Relaxed crystal structures

Ca4Al2Sb2Te3 (R-3m), relaxed in r2SCAN+rVV10:
{"group": "R-3m", "cell": {"a": 4.39, "c": 59.593}, "sites": [["Te", "3a", 0, 0, 0], ["Te", "6c", 0, 0, 0.396], ["Ca", "6c", 0, 0, 0.302], ["Ca", "6c", 0, 0, 0.0938], ["Sb", "6c", 0, 0, 0.2057], ["Al", "6c", 0, 0, 0.4787]]}

Ca4Al2Sb2Te3 (P63/mmc), relaxed in r2SCAN+rVV10:
{"group": "P6_3/mmc", "cell": {"a": 4.378, "c": 39.939}, "sites": [["Te", "2a", 0, 0, 0], ["Ca", "4f", "1/3", "2/3", 0.0468], ["Te", "4f", "2/3", "1/3", 0.0937], ["Ca", "4e", 0, 0, 0.1403], ["Sb", "4f", "1/3", "2/3", 0.191], ["Al", "4f", "2/3", "1/3", 0.2179]]}

Sr4Al2Sb2Te3 (P63/mmc), relaxed in r2SCAN+rVV10:
{"group": "P6_3/mmc", "cell": {"a": 4.527, "c": 41.649}, "sites": [["Te", "2a", 0, 0, 0], ["Sr", "4f", "1/3", "2/3", 0.0479], ["Te", "4f", "2/3", "1/3", 0.0958], ["Sr", "4e", 0, 0, 0.1436], ["Sb", "4f", "1/3", "2/3", 0.1952], ["Al", "4f", "2/3", "1/3", 0.2192]]}

Ca15Al4Sb6Te12 (C2/m), relaxed in r2SCAN+rVV10:
{"group": "C2/m", "cell": {"a": 7.726, "b": 13.465, "c": 22.206, "beta": 97.02}, "sites": [["Al", "8j", 0.8272, 0.3411, 0.0434], ["Sb", "4i", 0.1786, 0, 0.0812], ["Sb", "8j", 0.1785, 0.3303, 0.0782], ["Ca", "4i", 0.546, 0, 0.1669], ["Ca", "8j", 0.5462, 0.3394, 0.1665], ["Te", "4i", 0.9079, 0, 0.2512], ["Te", "8j", 0.9117, 0.3314, 0.249], ["Ca", "4i", 0.2749, 0, 0.3326], ["Ca", "8j", 0.2728, 0.3326, 0.3334], ["Te", "4i", 0.6364, 0, 0.4165], ["Te", "8j", 0.637, 0.3338, 0.4166], ["Ca", "2c", 0, 0, 0.5], ["Ca", "4h", 0, 0.3332, 0.5]]}
